Relaxed structures from a DFT study of Cu on Ga's site in GaP (F-43m)

They can include metastable forms and reference structures, such as a clean host or a free molecule. Learned potentials proposed many of the starting structures, and made any amorphous part.

A periodic cell (CuGa127P128, net moment 2 μB), relaxed in r2SCAN:
256
Lattice="-10.9039 10.9039 10.9039 10.9039 -10.9039 10.9039 10.9039 10.9039 -10.9039" pbc="T T T"
P 9.54 9.541 -6.826
Ga 5.452 5.453 -5.453
Ga 8.18 8.18 -5.46
P 6.818 4.092 -4.091
P 12.266 4.093 -4.093
P 4.091 6.819 -4.091
P 9.542 6.818 -4.093
P 6.817 9.542 -4.093
P 4.093 12.266 -4.093
Ga 5.454 2.731 -2.726
Ga 10.902 2.729 -2.728
Ga 16.359 2.722 -2.722
Ga 2.731 5.454 -2.726
Ga 8.18 5.455 -2.728
Ga 13.629 5.454 -2.728
Ga 5.455 8.18 -2.728
Ga 10.905 8.18 -2.73
Ga 2.728 10.903 -2.728
Ga 8.179 10.905 -2.73
Ga 5.453 13.629 -2.728
Ga 2.722 16.359 -2.722
P 6.815 1.365 -1.363
P 12.266 1.365 -1.364
P 4.108 4.109 -1.365
P 9.542 4.092 -1.363
P 14.992 4.089 -1.363
P 1.364 6.816 -1.363
P 6.823 6.824 -1.364
P 12.267 6.816 -1.363
P 4.091 9.542 -1.363
P 9.543 9.544 -1.365
P 1.364 12.266 -1.364
P 6.815 12.267 -1.363
P 4.088 14.993 -1.363
P 1.35 1.35 -1.285
Ga 5.449 0.004 0.002
Ga 10.903 0 0
Ga 16.357 -0.004 0.002
Ga 2.736 2.737 -0.027
Ga 8.178 2.728 0
Ga 13.628 2.727 0.002
Ga 0.003 5.45 0.002
Ga 5.463 5.463 0
Ga 10.903 5.454 0.001
Ga 2.727 8.178 0
Ga 8.182 8.183 0.001
Ga -0.001 10.904 0
Ga 5.454 10.904 0.001
Ga 2.727 13.629 0.002
P 1.311 -1.312 1.315
P -1.312 1.311 1.315
P 6.815 -1.363 1.362
P 12.266 -1.364 1.364
P 4.089 1.372 1.358
P 9.541 1.364 1.364
P 14.991 1.363 1.362
P 1.372 4.09 1.358
P 6.818 4.093 1.364
P 12.266 4.092 1.365
P -1.363 6.816 1.362
P 4.092 6.818 1.364
P 9.542 6.818 1.365
P 1.363 9.541 1.364
P 6.817 9.543 1.365
P -1.365 12.266 1.364
P 4.091 12.266 1.365
P 1.362 14.992 1.362
Ga 5.448 -2.723 2.723
Ga 10.903 -2.728 2.728
Ga 2.702 -0.002 2.688
Ga 8.178 -0.001 2.726
Ga 13.629 0.001 2.726
Ga 19.104 0.002 2.688
Ga -0.003 2.703 2.688
Ga 5.452 2.727 2.722
Ga 10.903 2.728 2.728
Ga 16.359 2.723 2.723
Ga -2.724 5.448 2.723
Ga 2.726 5.452 2.722
Ga 8.179 5.454 2.728
Ga 13.629 5.455 2.73
Ga -0.001 8.178 2.726
Ga 5.453 8.18 2.728
Ga 10.903 8.18 2.731
Ga -2.729 10.904 2.728
Ga 2.727 10.904 2.728
Ga 8.18 10.903 2.731
Ga 0 13.629 2.726
Ga 5.454 13.629 2.73
Ga 2.723 16.359 2.723
Ga 0.001 19.105 2.688
P 6.813 -4.089 4.089
P 12.266 -4.091 4.093
P 4.079 -1.358 4.075
P 9.541 -1.364 4.09
P 14.992 -1.363 4.087
P 1.362 1.363 4.078
P 6.815 1.363 4.087
P 12.266 1.364 4.09
P 17.728 1.358 4.075
P -1.359 4.079 4.075
P 4.089 4.089 4.087
P 9.541 4.092 4.093
P 14.994 4.089 4.089
P -4.089 6.814 4.089
P 1.363 6.816 4.087
P 6.815 6.816 4.091
P 12.266 6.819 4.097
P -1.364 9.541 4.09
P 4.091 9.541 4.093
P 9.542 9.542 4.097
P -4.092 12.266 4.093
P 1.363 12.266 4.09
P 6.819 12.267 4.097
P -1.364 14.992 4.087
P 4.088 14.994 4.089
P 1.358 17.728 4.075
Ga 2.722 -2.722 5.441
Ga -0.001 0 5.438
Ga 5.445 0.002 5.443
Ga 16.362 -0.002 5.443
Ga -2.723 2.722 5.441
Ga 2.723 2.724 5.444
Ga 0.002 5.445 5.443
Ga -0.003 16.362 5.443
Ga 5.452 -5.452 5.453
Ga 10.904 -5.456 5.459
Ga 8.177 -2.726 5.452
Ga 13.63 -2.725 5.452
Ga 10.903 0 5.453
Ga 8.177 2.725 5.452
Ga 13.63 2.726 5.452
Ga -5.453 5.452 5.453
Ga 5.451 5.451 5.451
Ga 10.902 5.456 5.459
Ga -2.727 8.177 5.452
Ga 2.725 8.177 5.452
Ga 8.177 8.177 5.458
Ga -5.457 10.905 5.459
Ga -0.001 10.904 5.453
Ga 5.456 10.903 5.459
Ga -2.726 13.63 5.452
Ga 2.725 13.631 5.452
P 6.816 -6.817 6.82
P 12.269 -6.818 6.825
P 4.086 -4.087 6.81
P 9.54 -4.09 6.817
P 1.361 -1.362 6.809
P 6.81 -1.363 6.81
P 12.267 -1.362 6.815
P -1.362 1.362 6.809
P 4.085 1.362 6.811
P 9.54 1.363 6.815
P -4.087 4.087 6.81
P 1.361 4.086 6.811
P 6.812 4.085 6.813
P 12.266 4.09 6.817
P -6.818 6.817 6.82
P -1.363 6.811 6.81
P 4.084 6.812 6.813
P 9.538 6.819 6.825
P -4.09 9.541 6.817
P 1.362 9.54 6.815
P 6.818 9.538 6.825
P -6.819 12.269 6.825
P -1.363 12.267 6.815
P 4.089 12.267 6.817
Ga 10.93 -8.199 8.212
Ga 8.181 -5.455 8.182
Ga 5.449 -2.725 8.176
Ga 10.904 -2.726 8.179
Ga 2.723 -0.001 8.174
Ga 8.174 0.001 8.176
Ga -0.002 2.724 8.174
Ga 5.448 2.724 8.176
Ga 10.902 2.726 8.179
Ga 2.723 5.448 8.176
Ga 8.172 5.45 8.177
Ga -2.726 5.45 8.176
Ga -5.456 8.182 8.182
Ga 0 8.175 8.176
Ga 5.449 8.173 8.177
Ga 10.877 8.199 8.212
Ga -8.2 10.931 8.212
Ga -2.727 10.905 8.179
Ga 2.725 10.903 8.179
Ga 8.199 10.877 8.212
P 9.547 -6.82 9.545
P 6.815 -4.089 9.541
P 4.087 -1.363 9.54
P 9.538 -1.363 9.54
P 1.36 1.36 9.539
P 6.812 1.362 9.541
P -1.364 4.088 9.54
P 4.079 4.08 9.54
P 9.539 4.088 9.541
P -4.09 6.815 9.54
P 1.361 6.812 9.541
P 6.795 6.795 9.539
P 12.26 6.82 9.545
P -6.82 9.547 9.545
P -1.363 9.539 9.54
P 4.087 9.539 9.541
P 6.819 12.261 9.545
P 9.553 9.553 9.62
Ga 8.203 -8.204 10.907
Ga 5.456 -5.457 10.902
Ga 2.726 -2.727 10.904
Ga 8.176 -2.725 10.906
Ga -0.001 0 10.904
Ga 5.449 0 10.905
Ga -2.727 2.727 10.904
Ga 2.72 2.721 10.905
Ga 8.175 2.726 10.904
Ga -0.001 5.449 10.905
Ga 5.44 5.441 10.904
Ga -5.458 5.457 10.902
Ga 10.899 5.454 10.906
Ga -8.204 8.203 10.907
Ga -2.726 8.176 10.906
Ga 2.725 8.176 10.904
Ga 8.166 8.167 10.877
P 6.824 -6.825 12.265
P 4.091 -4.092 12.269
P 1.363 -1.364 12.27
P 6.811 -1.363 12.269
P -1.364 1.364 12.27
P 4.085 1.361 12.269
P -4.092 4.092 12.269
P 1.36 4.086 12.269
P 6.811 4.085 12.268
P -6.825 6.824 12.265
P -1.363 6.812 12.269
P 4.085 6.811 12.267
P 9.531 6.814 12.262
P 6.814 9.532 12.262
Ga 5.449 -2.725 13.634
Ga 2.723 0.001 13.635
Ga 0 2.724 13.635
Ga 5.449 2.724 13.632
Ga -2.726 5.449 13.634
Ga 2.724 5.45 13.632
Ga 8.176 5.451 13.626
Ga 5.451 8.177 13.626
P 4.084 -1.363 15.001
P 1.361 1.362 15
P -1.363 4.084 15.001
P 4.088 4.088 14.995
P 6.814 6.815 14.991
Ga 2.717 -2.717 16.373
Ga -0.001 0 16.371
Ga -2.718 2.717 16.373
Ga 2.726 2.727 16.362
P 1.355 -1.355 17.747
P -1.356 1.355 17.747
Cu 0 0 21.748

A periodic cell (CuGa127P128, charge -1, net moment 1 μB), relaxed in r2SCAN:
256
Lattice="-10.9039 10.9039 10.9039 10.9039 -10.9039 10.9039 10.9039 10.9039 -10.9039" pbc="T T T"
Ga 10.904 10.897 -10.897
P 9.537 12.262 -9.539
Ga 10.904 8.178 -8.178
P 12.272 6.818 -6.818
P 9.535 9.537 -6.818
Ga 10.904 5.459 -5.458
Ga 8.167 8.176 -5.456
Ga 10.903 10.897 -5.458
Ga 8.17 13.622 -5.457
P 6.809 4.091 -4.091
P 12.27 4.099 -4.099
P 9.537 6.817 -4.094
P 6.801 9.539 -4.096
P 9.537 12.257 -4.099
P 6.812 14.99 -4.093
Ga 5.455 2.722 -2.722
Ga 10.906 2.737 -2.737
Ga 16.359 2.73 -2.729
Ga 2.726 5.447 -2.725
Ga 8.175 5.453 -2.728
Ga 13.638 5.457 -2.733
Ga 5.439 8.174 -2.733
Ga 10.904 8.178 -2.731
Ga 8.17 10.899 -2.733
Ga 5.448 13.626 -2.729
Ga 2.729 16.357 -2.723
P 1.366 1.353 -1.352
P 6.822 1.362 -1.361
P 12.267 1.381 -1.381
P 17.713 1.361 -1.361
P 4.091 4.086 -1.359
P 9.54 4.092 -1.367
P 14.995 4.093 -1.366
P 1.362 6.813 -1.361
P 6.81 6.816 -1.366
P 12.269 6.816 -1.368
P 4.085 9.541 -1.363
P 9.538 9.539 -1.368
P 1.363 12.271 -1.359
P 6.812 12.263 -1.366
P 4.094 14.995 -1.361
P 1.366 17.721 -1.358
Ga 5.48 -0.013 0.013
Ga 10.932 0.004 -0.004
Ga 16.339 -0.001 0.001
Ga 2.734 2.718 0.005
Ga 8.186 2.723 0.004
Ga 13.63 2.726 -0.005
Ga 19.078 2.723 0.001
Ga 0.002 5.448 0
Ga 5.453 5.45 0.002
Ga 10.906 5.452 -0.003
Ga 2.724 8.176 -0.001
Ga 8.176 8.177 -0.003
Ga 5.45 10.902 -0.002
Ga 10.901 10.904 -0.003
Ga 2.729 13.633 0.001
Ga -0.001 16.362 0.007
P 1.368 -1.366 1.367
P 6.854 -1.37 1.37
P 12.175 -1.385 1.385
P 17.703 -1.365 1.366
P 4.102 1.356 1.365
P 9.548 1.362 1.358
P 14.974 1.356 1.366
P 1.365 4.083 1.365
P 6.818 4.089 1.363
P 12.266 4.09 1.361
P 17.714 4.085 1.364
P -1.363 6.813 1.364
P 4.089 6.814 1.364
P 9.541 6.815 1.361
P 1.363 9.543 1.364
P 6.815 9.54 1.362
P -1.366 12.272 1.365
P 4.094 12.27 1.364
P 1.366 14.998 1.365
P -1.369 17.722 1.367
Ga 5.484 -2.726 2.726
Cu 10.904 -2.726 2.726
Ga 16.323 -2.726 2.726
Ga 2.737 -0.005 2.728
Ga 13.57 -0.029 2.697
Ga 19.07 -0.005 2.724
Ga 0 2.721 2.726
Ga 5.465 2.718 2.73
Ga 10.904 2.721 2.726
Ga 16.342 2.718 2.722
Ga 2.728 5.448 2.727
Ga 8.18 5.451 2.728
Ga 13.628 5.451 2.724
Ga 0 8.178 2.726
Ga 5.452 8.178 2.726
Ga 10.904 8.178 2.726
Ga -2.728 10.907 2.727
Ga 2.728 10.907 2.725
Ga 8.18 10.905 2.724
Ga 0 13.635 2.726
Ga 5.465 13.637 2.722
Ga 2.737 16.36 2.724
Ga 8.238 -0.029 2.756
P 6.854 -4.082 4.083
P 12.176 -4.067 4.067
P 17.703 -4.087 4.087
P 4.104 -1.365 4.087
P 9.632 -1.385 4.067
P 14.953 -1.37 4.083
P 1.366 1.358 4.087
P 6.833 1.356 4.087
P 12.259 1.362 4.095
P 17.705 1.356 4.087
P -1.366 4.083 4.088
P 4.094 4.085 4.088
P 9.541 4.09 4.091
P 14.989 4.089 4.089
P -4.089 6.814 4.089
P 1.363 6.813 4.089
P 6.815 6.816 4.09
P 12.266 6.815 4.091
P -1.363 9.543 4.089
P 4.089 9.542 4.089
P 9.541 9.54 4.091
P 1.365 12.272 4.088
P 6.818 12.267 4.089
P -1.367 14.998 4.087
P 4.102 15 4.087
Ga 5.48 -5.439 5.439
Ga 13.57 -2.755 5.424
Ga 2.737 -2.724 5.448
Ga 8.238 -2.697 5.424
Ga 16.328 -0.013 5.439
Ga 13.621 2.723 5.448
Ga 2.734 13.638 5.447
Ga 10.932 -5.456 5.456
Ga 16.339 -5.451 5.452
Ga 5.468 -0.001 5.452
Ga 10.875 0.004 5.456
Ga 2.729 2.723 5.451
Ga 8.177 2.726 5.457
Ga -0.002 5.448 5.452
Ga 16.354 5.45 5.451
Ga 5.45 5.453 5.454
Ga 10.901 5.452 5.456
Ga -2.724 8.176 5.453
Ga 2.724 8.18 5.453
Ga 8.176 8.179 5.456
Ga -5.45 10.902 5.454
Ga 0.002 10.907 5.452
Ga 5.453 10.906 5.451
Ga -2.729 13.633 5.451
P 6.822 -6.814 6.814
P 12.267 -6.833 6.833
P 4.102 -4.087 6.808
P 9.548 -4.094 6.814
P 14.974 -4.086 6.808
P 1.366 -1.365 6.81
P 6.833 -1.366 6.808
P 12.259 -1.358 6.814
P 4.094 1.361 6.813
P 9.54 1.381 6.833
P 14.986 1.362 6.814
P 1.363 4.084 6.812
P 6.812 4.093 6.818
P 12.267 4.092 6.82
P -6.81 6.816 6.819
P -1.363 6.813 6.814
P 4.085 6.815 6.815
P 9.538 6.816 6.821
P -4.086 9.541 6.815
P 1.362 9.543 6.814
P 6.81 9.54 6.819
P -6.813 12.263 6.818
P -1.364 12.271 6.812
P 4.091 12.27 6.811
P 9.54 12.263 6.82
Ga 10.906 -8.189 8.189
Ga 8.186 -5.448 8.175
Ga 5.465 -2.722 8.171
Ga 10.904 -2.726 8.173
Ga 2.729 -0.001 8.175
Ga 8.177 0.005 8.179
Ga 13.621 -0.004 8.175
Ga -0.003 2.715 8.167
Ga 5.448 2.729 8.182
Ga 10.901 2.737 8.189
Ga -2.727 5.447 8.178
Ga 2.717 5.456 8.182
Ga 8.17 5.457 8.186
Ga -5.439 8.174 8.186
Ga 0 8.178 8.183
Ga 5.439 8.182 8.186
Ga 10.904 8.178 8.183
Ga -8.17 10.899 8.186
Ga -2.718 10.9 8.181
Ga 2.726 10.909 8.178
Ga 8.175 10.903 8.181
P 9.54 -6.819 9.545
P 6.818 -4.089 9.541
P 4.094 -1.364 9.537
P 9.541 -1.361 9.542
P 1.363 1.36 9.537
P 6.812 1.366 9.545
P -1.364 4.071 9.523
P 4.082 4.09 9.542
P -4.071 6.817 9.548
P 1.355 6.81 9.542
P 6.801 6.817 9.548
P -6.802 9.539 9.548
P -1.356 9.546 9.542
P 4.07 9.538 9.548
P 9.537 9.539 9.546
P 9.537 4.099 9.551
Ga 5.453 -5.45 10.902
Ga 2.728 -2.725 10.901
Ga 8.18 -2.724 10.903
Ga 5.45 0.002 10.906
Ga 10.901 0.004 10.904
Ga -2.727 2.725 10.899
Ga 2.717 2.729 10.908
Ga 8.17 2.734 10.909
Ga -0.029 5.448 10.9
Ga -5.435 5.452 10.905
Ga 5.424 5.465 10.917
Ga -2.666 8.148 10.933
Ga -8.167 8.176 10.909
Ga 2.666 8.207 10.933
Ga 8.167 8.18 10.909
P 4.089 -4.088 12.266
P 1.363 -1.363 12.265
P 6.815 -1.362 12.268
P -1.363 1.362 12.265
P 4.085 1.363 12.267
P -4.071 4.096 12.27
P 1.355 4.09 12.262
P 6.801 4.096 12.269
P -6.8 6.817 12.27
P -1.272 6.837 12.289
P 4.049 6.822 12.274
Ga 8.176 -5.455 13.629
Ga 5.452 -2.726 13.63
Ga 2.724 0.001 13.632
Ga 0 2.731 13.63
Ga 5.439 2.733 13.634
Ga -2.666 5.481 13.601
Ga 8.167 5.457 13.632
Ga 2.666 5.48 13.659
P 4.089 -1.364 14.994
P 1.362 1.362 14.995
P 6.81 1.367 14.992
P -1.356 4.09 14.998
P 4.071 4.096 14.99
Ga 2.728 -2.727 16.36
Ga 0.002 0 16.36
Ga -2.718 2.729 16.352
Ga 2.726 2.725 16.361
P 1.365 -1.364 17.724

A periodic cell (CuGa127P128, charge -2), relaxed in r2SCAN:
256
Lattice="-10.9039 10.9039 10.9039 10.9039 -10.9039 10.9039 10.9039 10.9039 -10.9039" pbc="T T T"
Ga 10.903 8.178 -8.178
P 12.269 6.816 -6.816
P 9.537 9.539 -6.816
Ga 10.905 5.454 -5.454
Ga 8.17 8.175 -5.453
Ga 10.901 10.902 -5.454
Ga 8.172 13.625 -5.455
P 6.817 4.086 -4.086
P 12.267 4.092 -4.092
P 4.09 6.817 -4.087
P 9.539 6.814 -4.089
P 6.809 9.54 -4.092
P 9.539 12.264 -4.092
P 6.811 14.99 -4.091
Ga 5.458 2.719 -2.719
Ga 10.912 2.723 -2.723
Ga 16.362 2.733 -2.733
Ga 8.18 5.446 -2.721
Ga 13.635 5.455 -2.73
Ga 5.449 8.169 -2.728
Ga 10.903 8.178 -2.726
Ga 8.172 10.901 -2.73
Ga 5.444 13.623 -2.733
P 1.363 1.36 -1.359
P 6.82 1.357 -1.357
P 12.265 1.364 -1.364
P 17.721 1.366 -1.366
P 4.091 4.086 -1.36
P 9.542 4.083 -1.36
P 14.995 4.092 -1.366
P 6.818 6.814 -1.36
P 12.267 6.814 -1.363
P 4.085 9.54 -1.368
P 9.54 9.542 -1.363
P 6.811 12.264 -1.366
P 4.086 14.99 -1.366
P 1.363 17.718 -1.363
Ga 0.001 -0.002 0.002
Ga 5.471 -0.015 0.015
Ga 10.953 -0.038 0.038
Ga 16.348 0.005 -0.004
Ga 2.731 2.721 0.003
Ga 8.192 2.707 0.015
Ga 13.634 2.719 -0.004
Ga 5.456 5.446 0.003
Ga 10.907 5.445 0.002
Ga 2.724 8.175 -0.007
Ga 8.179 8.176 0.002
Ga 5.447 10.901 -0.006
Ga 2.722 13.625 -0.006
Ga -0.002 16.358 0.002
P 1.365 -1.364 1.365
P 6.836 -1.367 1.367
P 12.212 -1.417 1.417
P 17.711 -1.363 1.363
P 9.545 1.341 1.367
P -1.365 1.363 1.363
P 4.094 1.36 1.364
P 14.993 1.364 1.365
P 1.363 4.089 1.362
P 6.817 4.083 1.364
P 12.266 4.082 1.363
P -1.362 6.816 1.36
P 4.088 6.814 1.362
P 9.542 6.812 1.365
P 1.361 9.539 1.36
P 6.814 9.542 1.363
P -1.364 12.267 1.362
P 4.085 12.263 1.362
P 1.363 14.993 1.363
P 6.813 14.992 1.365
P -1.366 17.72 1.365
Ga 5.475 -2.726 2.726
Cu 10.903 -2.726 2.726
Ga 16.331 -2.726 2.726
Ga 2.732 -0.002 2.729
Ga 13.591 -0.038 2.677
Ga 19.074 -0.002 2.723
Ga -0.001 2.726 2.726
Ga 5.454 2.723 2.735
Ga 10.903 2.702 2.726
Ga 16.353 2.723 2.717
Ga 8.179 5.445 2.729
Ga 13.627 5.445 2.723
Ga -2.725 5.454 2.724
Ga 2.723 5.454 2.728
Ga -0.001 8.178 2.726
Ga 5.451 8.178 2.726
Ga 10.903 8.178 2.726
Ga -2.725 10.902 2.728
Ga 2.723 10.902 2.724
Ga 8.179 10.911 2.723
Ga -0.001 13.63 2.726
Ga 5.454 13.632 2.717
Ga 2.732 16.358 2.723
Ga 8.215 -0.038 2.776
P 12.212 -4.035 4.035
P 9.594 -1.417 4.035
P 6.836 -4.085 4.085
P 17.711 -4.089 4.089
P 4.096 -1.363 4.089
P 14.97 -1.367 4.085
P 12.262 1.341 4.085
P 1.363 1.363 4.09
P 6.813 1.364 4.087
P 17.713 1.36 4.088
P -1.364 4.089 4.09
P 4.085 4.092 4.09
P 9.54 4.082 4.089
P 14.989 4.083 4.088
P -4.09 6.814 4.09
P 1.361 6.816 4.092
P 6.814 6.814 4.09
P 12.265 6.812 4.088
P -1.362 9.539 4.092
P 4.088 9.541 4.09
P 9.542 9.544 4.088
P -4.086 12.264 4.09
P 1.363 12.267 4.09
P 6.817 12.272 4.088
P -1.365 14.993 4.09
P 4.094 14.996 4.088
Ga 5.471 -5.437 5.437
Ga 10.953 -5.414 5.414
Ga 13.591 -2.775 5.414
Ga 8.215 -2.676 5.414
Ga 10.854 -0.038 5.414
Ga 16.336 -0.015 5.437
Ga 13.614 2.707 5.437
Ga 16.35 5.446 5.449
Ga 5.456 10.91 5.449
Ga 2.731 13.634 5.449
Ga 16.348 -5.456 5.457
Ga 2.732 -2.723 5.45
Ga 5.458 0.005 5.457
Ga 2.722 2.731 5.458
Ga 8.173 2.719 5.457
Ga 10.9 5.445 5.45
Ga -0.004 5.454 5.459
Ga 5.447 5.455 5.458
Ga -2.725 8.175 5.459
Ga 2.724 8.181 5.459
Ga 8.179 8.18 5.45
Ga 13.627 8.176 5.45
Ga -5.448 10.901 5.458
Ga 0.003 10.902 5.459
Ga -2.724 13.625 5.458
P 6.82 -6.809 6.81
P 12.265 -6.816 6.816
P 4.094 -4.088 6.812
P 9.544 -4.085 6.793
P 1.363 -1.362 6.815
P 6.813 -1.365 6.816
P 12.262 -1.367 6.793
P 4.086 1.366 6.818
P 9.542 1.364 6.816
P 14.987 1.357 6.81
P 1.361 4.092 6.821
P 6.811 4.092 6.818
P 12.265 4.083 6.812
P -1.363 6.815 6.822
P 4.085 6.816 6.821
P 9.54 6.814 6.815
P 14.989 6.814 6.812
P -4.087 9.54 6.821
P 1.362 9.541 6.822
P 6.818 9.542 6.812
P -6.813 12.264 6.818
P -1.362 12.264 6.821
P 4.091 12.27 6.812
Ga 10.912 -8.175 8.175
Ga 13.634 -5.456 8.171
Ga 8.192 -5.437 8.159
Ga 5.454 -2.717 8.175
Ga 10.903 -2.726 8.154
Ga 2.722 0.006 8.183
Ga 8.173 0.005 8.171
Ga 13.614 -0.015 8.159
Ga -0.01 2.729 8.181
Ga 5.444 2.733 8.185
Ga 10.894 2.723 8.175
Ga -2.731 5.447 8.185
Ga 13.626 5.446 8.173
Ga 2.71 5.467 8.197
Ga 8.172 5.455 8.183
Ga -5.45 8.169 8.181
Ga -0.001 8.178 8.202
Ga 5.449 8.187 8.181
Ga 10.903 8.178 8.178
Ga -8.173 10.901 8.183
Ga -2.712 10.889 8.197
Ga 2.73 10.908 8.185
Ga 8.18 10.91 8.173
P 9.542 -6.812 9.535
P 6.817 -4.088 9.535
P 12.266 -4.089 9.534
P 4.085 -1.362 9.544
P 9.54 -1.363 9.534
P 1.361 1.369 9.544
P 6.811 1.366 9.544
P 12.265 1.36 9.535
P -1.362 4.088 9.54
P 4.083 4.095 9.547
P 9.539 4.092 9.544
P -4.091 6.817 9.54
P 6.809 6.816 9.544
P -6.81 9.54 9.544
P 4.09 9.539 9.54
P 9.539 9.541 9.541
P 1.358 6.819 9.563
P -1.359 9.537 9.563
Ga 8.18 -8.173 10.898
Ga 10.906 -5.45 10.897
Ga 5.456 -5.449 10.898
Ga 2.723 -2.724 10.906
Ga 8.179 -2.723 10.897
Ga -0.004 0.007 10.906
Ga 5.447 0.006 10.907
Ga 10.9 -0.002 10.897
Ga -2.731 2.733 10.899
Ga 2.71 2.745 10.919
Ga 8.172 2.731 10.907
Ga -5.445 5.447 10.899
Ga -0.05 5.49 10.942
Ga 5.432 5.467 10.919
Ga -2.689 8.128 10.942
Ga -8.172 8.175 10.906
Ga 2.688 8.227 10.942
Ga 8.17 8.181 10.906
P 6.818 -6.812 12.266
P 4.088 -4.09 12.266
P 1.361 -1.36 12.268
P 6.814 -1.362 12.266
P -1.363 1.37 12.267
P 4.085 1.369 12.268
P 1.358 4.111 12.271
P 6.809 4.092 12.268
P -6.808 6.815 12.267
P 4.067 6.819 12.271
P -1.31 6.869 12.321
Ga 5.451 -2.726 13.63
Ga 2.724 0.007 13.633
Ga -0.001 2.75 13.63
Ga 5.449 2.729 13.639
Ga -2.689 5.49 13.58
Ga 8.17 5.454 13.633
Ga 2.687 5.49 13.679
P 4.088 -1.362 14.993
P 1.362 1.37 14.993
P -1.359 4.111 14.989
P 4.09 4.088 14.991
Ga -2.712 2.745 16.341
Ga 0.003 0.007 16.354
Ga 2.73 2.733 16.36
P 1.363 -1.362 17.719
P -1.362 1.369 17.716
